Relaxed crystal structures

MnFeAs (P4/nmm), relaxed in r2SCAN:
{"group": "P4/nmm", "origin": 1, "cell": {"a": 3.725, "c": 6.337}, "sites": [["Fe", "2a", 0, 0, 0], ["Mn", "2c", 0, 0.5, 0.3343], ["As", "2c", 0, 0.5, 0.7354]]}

MnFeGe (P4/nmm), relaxed in r2SCAN:
{"group": "P4/nmm", "origin": 1, "cell": {"a": 3.519, "c": 6.557}, "sites": [["Fe", "2a", 0, 0, 0], ["Mn", "2c", 0, 0.5, 0.3567], ["Ge", "2c", 0, 0.5, 0.7338]]}

MnFeSn (P4/nmm), relaxed in r2SCAN:
{"group": "P4/nmm", "origin": 1, "cell": {"a": 3.954, "c": 6.652}, "sites": [["Fe", "2a", 0, 0, 0], ["Mn", "2c", 0, 0.5, 0.2875], ["Sn", "2c", 0, 0.5, 0.7077]]}

MnFeGe (Pnma), relaxed in r2SCAN:
{"group": "Pnma", "cell": {"a": 6.559, "b": 3.182, "c": 7.657}, "sites": [["Mn", "4c", 0.0571, 0.25, 0.6694], ["Fe", "4c", 0.1222, 0.25, 0.0738], ["Ge", "4c", 0.7448, 0.25, 0.1279]]}

MnFeB (P4/mbm), relaxed in r2SCAN:
{"group": "P4/mbm", "cell": {"a": 5.181, "c": 4.274}, "sites": [["Mn", "4g", 0.1669, 0.6669, 0], ["Fe", "4h", 0.6644, 0.1644, 0.5], ["B", "4e", 0, 0, 0.2554]]}

MnFeP (P-62m), relaxed in r2SCAN:
{"group": "P-62m", "cell": {"a": 6.101, "c": 3.209}, "sites": [["Fe", "3f", 0.258, 0, 0], ["Mn", "3g", 0.5984, 0, 0.5], ["P", "2c", "1/3", "2/3", 0], ["P", "1b", 0, 0, 0.5]]}

MnNiAs (P-62m), relaxed in r2SCAN:
{"group": "P-62m", "cell": {"a": 6.192, "c": 3.703}, "sites": [["Ni", "3f", 0.25, 0, 0], ["Mn", "3g", 0.5859, 0, 0.5], ["As", "2c", "1/3", "2/3", 0], ["As", "1b", 0, 0, 0.5]]}

MnPdP (P-62m), relaxed in r2SCAN:
{"group": "P-62m", "cell": {"a": 6.426, "c": 3.649}, "sites": [["Pd", "3f", 0.2636, 0, 0], ["Mn", "3g", 0.5978, 0, 0.5], ["P", "2c", "1/3", "2/3", 0], ["P", "1b", 0, 0, 0.5]]}

MnFeCu (P4/nmm), relaxed in r2SCAN:
{"group": "P4/nmm", "origin": 1, "cell": {"a": 3.018, "c": 8.376}, "sites": [["Fe", "2c", 0, 0.5, 0.0685], ["Mn", "2c", 0, 0.5, 0.7446], ["Cu", "2c", 0, 0.5, 0.4209]]}

TiMnFe (Cmcm), relaxed in r2SCAN:
{"group": "Cmcm", "cell": {"a": 4.777, "b": 8.42, "c": 8.023}, "sites": [["Ti", "8f", 0, 0.3333, 0.0632], ["Mn", "4a", 0, 0, 0], ["Mn", "4c", 0, 0.8296, 0.25], ["Fe", "8g", 0.2473, 0.5826, 0.25]]}

MnNiZn (I4mm), relaxed in r2SCAN:
{"group": "I4mm", "cell": {"a": 3.027, "c": 8.309}, "sites": [["Mn", "2a", 0, 0, 0], ["Ni", "2a", 0, 0, 0.6583], ["Zn", "2a", 0, 0, 0.3178]]}

MnPdZn (I4mm), relaxed in r2SCAN:
{"group": "I4mm", "cell": {"a": 3.205, "c": 8.455}, "sites": [["Mn", "2a", 0, 0, 0], ["Pd", "2a", 0, 0, 0.6685], ["Zn", "2a", 0, 0, 0.3307]]}

MnCuZn (I4mm), relaxed in r2SCAN:
{"group": "I4mm", "cell": {"a": 2.895, "c": 9.537}, "sites": [["Mn", "2a", 0, 0, 0], ["Cu", "2a", 0, 0, 0.667], ["Zn", "2a", 0, 0, 0.3189]]}

MnCuZn (I4mm), relaxed in PBE:
{"group": "I4mm", "cell": {"a": 2.732, "c": 10.633}, "sites": [["Mn", "2a", 0, 0, 0], ["Cu", "2a", 0, 0, 0.6633], ["Zn", "2a", 0, 0, 0.3268]]}
